Relaxed structures: Ag5Zn8 with Al on 2 of 16 Zn sites

The cell and atoms relaxed within their starting symmetry. The learned potential PET-MAD chose the sites of any additives.

The crystal (Ag10Al2Zn14), relaxed in r2SCAN:
{"group": "C2", "cell": {"a": 13.139, "b": 9.3, "c": 9.312, "beta": 134.84}, "sites": [["Ag", "2b", 0, 0.3555, 0.5], ["Ag", "2b", 0, 0.6507, 0.5], ["Ag", "4c", 0.0062, 0.0127, 0.1528], ["Ag", "4c", 0.1468, 0.495, 0.1427], ["Ag", "4c", 0.1805, 0.1809, 0.8568], ["Ag", "4c", 0.182, 0.8195, 0.4967], ["Al", "4c", 0.026, 0.3295, 0.2218], ["Zn", "4c", 0.0275, 0.6603, 0.8217], ["Zn", "4c", 0.1021, 0.897, 0.7108], ["Zn", "4c", 0.115, 0.1119, 0.5069], ["Zn", "4c", 0.1527, 0.7975, 0.1763], ["Zn", "4c", 0.1842, 0.198, 0.1508], ["Zn", "4c", 0.1992, 0.5253, 0.5365], ["Zn", "4c", 0.2067, 0.4692, 0.8723]]}
